Relaxed structures from a DFT study of these cases:
- the reaction Al* + F* + iPrOH(g) → Al(OiPr)* + HF(g) at a top Al atom (originally bonded to 3 O and 3 F) on fluorinated α-Al2O3(0001), with 15.3 F per nm²
- the reaction Al(OiPr)* + 2 F* → Al vacancy + AlF2(OiPr)(g) at a top Al atom (originally bonded to 3 O and 3 F) on fluorinated α-Al2O3(0001), with 15.3 F per nm²
- the reaction Al* + 3 F* → Al vacancy + AlF3(g) at a top Al atom (originally bonded to 3 O and 3 F) on fluorinated α-Al2O3(0001), with 15.3 F per nm²
- the reaction Al* + 3 F* + iPrOH(g) → Al vacancy + AlF2(OiPr)(g) + HF(g) at a top Al atom (originally bonded to 3 O and 3 F) on fluorinated α-Al2O3(0001), with 15.3 F per nm²
- a top Al atom (originally bonded to 3 O and 3 F) carrying 1 OiPr (the surface has 1 F fewer) on fluorinated α-Al2O3(0001), with 15.3 F per nm²

They can include metastable forms and reference structures, such as a clean host or a free molecule. Learned potentials proposed many of the starting structures, and made any amorphous part.

A slab (Al42C3F41H7O43), relaxed in r2SCAN+rVV10 with the first 28 atoms held:
136
Lattice="12.5758 0 0 -6.2879 10.891 0 0 0 25" pbc="T T F"
F 10.91 0.639 6
F 1.387 1.123 6.001
F 3.873 1.349 6.001
F 6.419 2.195 6.001
F 9.472 2.679 6
F -0.618 2.905 6
F 1.928 3.751 6
F 4.981 4.235 6
F 7.466 4.461 6
F -2.563 5.307 6
F 0.489 5.791 6
F 2.975 6.017 6
F 5.521 6.863 6
F -4.002 7.347 6
F -1.516 7.573 6
F 1.03 8.419 6.001
F 4.082 8.903 6
F 6.568 9.129 6
F -3.462 9.975 6
F -0.409 10.459 6
F 2.077 10.684 6
Al 5.391 1.038 6.824
Al 0.899 2.593 6.824
Al 8.984 4.149 6.824
Al 4.492 5.705 6.824
Al 0.001 7.261 6.824
Al -4.491 8.817 6.824
Al 3.594 10.373 6.824
Al 2.693 0.518 7.154
Al 10.782 2.073 7.152
Al 6.289 3.631 7.151
Al 1.798 5.186 7.151
Al -2.695 6.743 7.151
Al 5.391 8.3 7.156
Al 0.9 9.853 7.152
O 4.281 0.076 8.065
O 6.78 0.555 8.065
O 9.608 0.922 8.066
O -0.213 1.631 8.069
O 2.288 2.112 8.064
O 5.116 2.48 8.064
O 7.873 3.187 8.064
O 10.371 3.669 8.063
O 0.623 4.035 8.064
O 3.383 4.744 8.063
O 5.881 5.225 8.066
O 8.704 5.592 8.066
O -1.11 6.3 8.064
O 1.388 6.78 8.063
O 4.217 7.148 8.066
O 6.973 7.858 8.068
O -3.104 8.334 8.064
O -0.278 8.703 8.064
O 2.485 9.409 8.066
O 4.982 9.891 8.075
O -4.771 10.258 8.072
Al 0.001 0.002 8.906
Al 8.091 1.554 8.875
Al 3.595 3.113 8.876
Al -0.898 4.668 8.877
Al 7.185 6.228 8.88
Al 2.697 7.777 8.875
Al -1.8 9.333 8.877
Al 5.393 1.035 9.419
Al 0.898 2.591 9.423
Al 8.984 4.149 9.419
Al 4.498 5.711 9.429
Al -0.001 7.26 9.421
Al -4.501 8.819 9.433
Al 3.602 10.363 9.435
O 8.364 0.108 10.242
O 1.109 0.963 10.24
O 3.874 1.673 10.232
O 6.698 2.033 10.24
O 9.198 2.516 10.232
O -0.623 3.229 10.235
O 2.205 3.593 10.239
O 4.707 4.074 10.241
O 7.463 4.771 10.239
O -2.287 5.152 10.237
O 0.212 5.629 10.237
O 2.963 6.329 10.229
O 8.299 7.183 10.242
O -1.52 7.892 10.24
O 1.304 8.26 10.236
O -3.18 9.818 10.235
O -0.681 10.295 10.237
O 11.189 0.477 10.259
O 5.802 6.708 10.252
O 3.808 8.733 10.257
O 6.56 9.447 10.268
Al 2.701 0.529 11.141
Al 10.787 2.078 11.152
Al 6.288 3.62 11.158
Al 1.793 5.181 11.154
Al -2.694 6.743 11.157
Al 5.393 8.312 11.23
Al 0.898 9.849 11.155
Al 8.087 1.554 11.465
Al 3.595 3.117 11.47
Al -0.9 4.671 11.47
Al 7.19 6.199 11.465
Al 2.69 7.765 11.458
Al -1.797 9.339 11.47
Al 6.282 10.88 11.528
F 7.073 0.394 12.315
F 9.603 1.261 12.3
F -0.46 1.512 12.305
F 2.572 1.964 12.306
F 5.107 2.791 12.307
F 7.599 3.015 12.309
F -1.931 3.52 12.305
F 0.613 4.352 12.307
F 3.106 4.583 12.308
F 6.162 5.048 12.312
F 8.71 5.896 12.303
F -1.382 6.14 12.307
F 1.655 6.619 12.3
F 4.189 7.389 12.298
F 6.713 7.627 12.347
F -2.827 8.184 12.31
F -0.284 9.023 12.309
F 2.199 9.222 12.313
F -4.724 10.596 12.289
F -2.264 10.816 12.297
O 5.303 9.718 12.466
C 5.219 9.536 13.933
H 4.886 8.508 14.064
H 3.216 10.358 14.064
H 7.329 9.063 14.191
H 10.797 0.623 14.425
C 4.192 10.476 14.526
C 6.563 9.707 14.615
H -5.672 10.743 14.572
H 4.1 10.253 15.59
H 6.437 9.445 15.667

A slab (Al42C3F41H7O43), relaxed in r2SCAN+rVV10 with the first 28 atoms held:
136
Lattice="12.5758 0 0 -6.2879 10.891 0 0 0 25" pbc="T T F"
F 10.91 0.639 6
F 1.387 1.123 6.001
F 3.873 1.349 6.001
F 6.419 2.195 6.001
F 9.472 2.679 6
F -0.618 2.905 6
F 1.928 3.751 6
F 4.981 4.235 6
F 7.466 4.461 6
F -2.563 5.307 6
F 0.489 5.791 6
F 2.975 6.017 6
F 5.521 6.863 6
F -4.002 7.347 6
F -1.516 7.573 6
F 1.03 8.419 6.001
F 4.082 8.903 6
F 6.568 9.129 6
F -3.462 9.975 6
F -0.409 10.459 6
F 2.077 10.684 6
Al 5.391 1.038 6.824
Al 0.899 2.593 6.824
Al 8.984 4.149 6.824
Al 4.492 5.705 6.824
Al 0.001 7.261 6.824
Al -4.491 8.817 6.824
Al 3.594 10.373 6.824
Al 2.693 0.518 7.154
Al 10.781 2.073 7.152
Al 6.29 3.631 7.152
Al 1.798 5.186 7.151
Al -2.695 6.743 7.151
Al 5.39 8.3 7.156
Al 0.9 9.853 7.152
O 4.279 0.077 8.065
O 6.779 0.554 8.065
O 9.607 0.922 8.065
O -0.211 1.632 8.067
O 2.288 2.113 8.064
O 5.116 2.48 8.065
O 7.874 3.186 8.064
O 10.371 3.668 8.063
O 0.623 4.036 8.064
O 3.383 4.745 8.064
O 5.881 5.225 8.066
O 8.704 5.591 8.064
O -1.11 6.3 8.064
O 1.388 6.779 8.063
O 4.216 7.149 8.067
O 6.973 7.859 8.068
O -3.105 8.335 8.064
O -0.278 8.703 8.064
O 2.486 9.409 8.068
O 4.982 9.891 8.073
O -4.771 10.258 8.071
Al 0 0.002 8.897
Al 8.09 1.552 8.876
Al 3.596 3.115 8.877
Al -0.897 4.667 8.876
Al 7.185 6.229 8.877
Al 2.696 7.777 8.878
Al -1.8 9.333 8.877
Al 5.391 1.036 9.421
Al 0.9 2.593 9.423
Al 8.984 4.148 9.419
Al 4.5 5.714 9.432
Al -0.001 7.26 9.42
Al -4.503 8.819 9.434
Al 3.603 10.362 9.435
O 8.365 0.109 10.241
O 11.19 0.484 10.247
O 1.114 0.963 10.24
O 3.873 1.673 10.236
O 6.699 2.032 10.241
O 9.198 2.515 10.237
O -0.622 3.232 10.232
O 2.206 3.595 10.24
O 4.708 4.074 10.241
O 7.463 4.769 10.236
O -2.285 5.151 10.235
O 0.214 5.63 10.238
O 2.968 6.332 10.236
O 8.302 7.179 10.235
O -1.521 7.892 10.239
O 1.306 8.258 10.231
O -3.185 9.818 10.241
O -0.685 10.296 10.237
O 5.8 6.709 10.254
O 3.813 8.738 10.267
O 6.559 9.45 10.268
Al 10.786 2.081 11.148
Al 0.894 9.848 11.15
Al 2.7 0.529 11.153
Al 6.29 3.619 11.159
Al 1.794 5.184 11.156
Al -2.695 6.742 11.155
Al 5.394 8.321 11.254
Al 8.091 1.551 11.468
Al 3.597 3.119 11.471
Al -0.899 4.672 11.469
Al 7.191 6.197 11.457
Al 2.697 7.769 11.464
Al -1.801 9.337 11.47
Al 6.287 10.89 11.505
F 7.069 0.394 12.313
F 9.609 1.252 12.311
F -0.456 1.524 12.285
F 2.574 1.968 12.31
F 5.109 2.793 12.309
F 7.602 3.013 12.31
F -1.933 3.521 12.302
F 0.613 4.354 12.308
F 3.107 4.584 12.309
F 6.166 5.05 12.312
F 8.71 5.894 12.298
F -1.382 6.14 12.306
F 1.659 6.622 12.304
F 4.192 7.413 12.329
F 6.734 7.639 12.319
F -2.831 8.182 12.309
F -0.288 9.021 12.307
F 2.185 9.228 12.298
F -4.739 10.611 12.317
F -2.268 10.811 12.303
O 5.309 9.749 12.468
C 5.317 9.91 13.942
H 11.917 0.056 14.092
H 3.217 10.426 14.066
H 7.313 9.087 14.217
H 3.575 8.725 14.423
C 3.931 9.75 14.524
H 5.996 7.963 14.606
C 6.314 9.005 14.638
H 3.987 9.978 15.591
H 6.358 9.311 15.685

A slab (Al42C3F41H7O43), relaxed in r2SCAN+rVV10 with the first 28 atoms held:
136
Lattice="12.5758 0 0 -6.2879 10.891 0 0 0 25" pbc="T T F"
F 10.91 0.639 6
F 1.387 1.123 6.001
F 3.873 1.349 6.001
F 6.419 2.195 6.001
F 9.472 2.679 6
F -0.618 2.905 6
F 1.928 3.751 6
F 4.981 4.235 6
F 7.466 4.461 6
F -2.563 5.307 6
F 0.489 5.791 6
F 2.975 6.017 6
F 5.521 6.863 6
F -4.002 7.347 6
F -1.516 7.573 6
F 1.03 8.419 6.001
F 4.082 8.903 6
F 6.568 9.129 6
F -3.462 9.975 6
F -0.409 10.459 6
F 2.077 10.684 6
Al 5.391 1.038 6.824
Al 0.899 2.593 6.824
Al 8.984 4.149 6.824
Al 4.492 5.705 6.824
Al 0.001 7.261 6.824
Al -4.491 8.817 6.824
Al 3.594 10.373 6.824
Al 2.693 0.518 7.154
Al 10.781 2.073 7.152
Al 6.289 3.631 7.152
Al 1.798 5.186 7.151
Al -2.695 6.743 7.152
Al 5.391 8.301 7.155
Al 0.899 9.853 7.152
O 4.28 0.076 8.067
O 6.779 0.555 8.066
O 9.606 0.922 8.066
O -0.213 1.631 8.069
O 2.287 2.112 8.065
O 5.115 2.48 8.066
O 7.873 3.187 8.063
O 10.371 3.669 8.062
O 0.624 4.036 8.063
O 3.383 4.744 8.063
O 5.881 5.225 8.066
O 8.705 5.591 8.064
O -1.11 6.301 8.064
O 1.387 6.781 8.062
O 4.218 7.148 8.066
O 6.974 7.859 8.068
O -3.104 8.335 8.064
O -0.277 8.704 8.065
O 2.485 9.409 8.067
O 4.982 9.891 8.073
O -4.771 10.257 8.072
Al 0.001 0.001 8.902
Al 8.089 1.554 8.875
Al 3.595 3.114 8.877
Al -0.896 4.668 8.875
Al 7.185 6.228 8.878
Al 2.698 7.776 8.875
Al -1.799 9.333 8.879
Al 5.39 1.035 9.423
Al 0.899 2.588 9.423
Al 8.985 4.15 9.418
Al 4.499 5.713 9.43
Al 0 7.262 9.421
Al -4.502 8.818 9.433
Al 3.598 10.362 9.433
O 8.363 0.109 10.243
O 1.11 0.957 10.239
O 3.871 1.671 10.238
O 6.697 2.034 10.242
O 9.197 2.517 10.231
O -0.623 3.232 10.228
O 2.205 3.593 10.238
O 4.707 4.075 10.242
O 7.465 4.771 10.238
O -2.285 5.152 10.236
O 0.213 5.63 10.236
O 2.96 6.33 10.222
O 5.807 6.708 10.249
O 8.305 7.181 10.237
O -1.518 7.894 10.241
O 1.305 8.263 10.239
O -3.185 9.817 10.242
O -0.682 10.297 10.243
O 11.186 0.475 10.254
O 3.81 8.738 10.259
O 6.557 9.446 10.27
Al 10.786 2.081 11.142
Al 2.692 0.525 11.153
Al 6.288 3.624 11.159
Al 1.795 5.183 11.152
Al -2.691 6.743 11.156
Al 5.394 8.311 11.238
Al 0.901 9.851 11.163
Al 8.088 1.555 11.466
Al 3.595 3.115 11.471
Al -0.898 4.671 11.467
Al 7.197 6.203 11.459
Al 2.693 7.77 11.457
Al -1.797 9.339 11.473
Al 6.269 10.873 11.519
F 7.074 0.397 12.318
F 9.607 1.26 12.298
F -0.444 1.527 12.27
F 2.569 1.964 12.31
F 5.107 2.797 12.31
F 7.601 3.018 12.309
F -1.93 3.52 12.301
F 0.614 4.352 12.304
F 3.106 4.582 12.306
F 6.168 5.058 12.313
F 8.714 5.895 12.3
F -1.378 6.139 12.306
F 1.66 6.62 12.301
F 4.198 7.363 12.266
F 6.745 7.651 12.327
F -2.824 8.181 12.311
F -0.284 9.025 12.313
F 2.208 9.225 12.322
F -4.75 10.598 12.317
F -2.276 10.81 12.306
O 5.281 9.719 12.486
C 5.435 9.699 13.968
H 6.506 9.836 14.145
H 11.256 0.928 14.229
H 5.524 7.526 14.26
H 3.588 10.72 14.373
H 3.926 8.25 14.533
C 5.001 8.403 14.627
C 4.651 10.843 14.581
H 5.228 8.506 15.689
H 4.793 10.812 15.662

A molecule (AlC3F2H7O), relaxed in r2SCAN+rVV10:
14
AlC3F2H7O
Al 0.076 2.227 -1.019
F 0.048 3.224 0.281
F -0.121 2.901 -2.495
O 0.314 0.585 -0.905
C 0.431 -0.375 0.143
C -0.592 -0.106 1.232
C 0.273 -1.754 -0.466
H 1.438 -0.285 0.569
H -0.497 -0.833 2.041
H -1.602 -0.184 0.822
H -0.46 0.891 1.657
H -0.725 -1.861 -0.896
H 0.411 -2.527 0.292
H 1.006 -1.906 -1.257
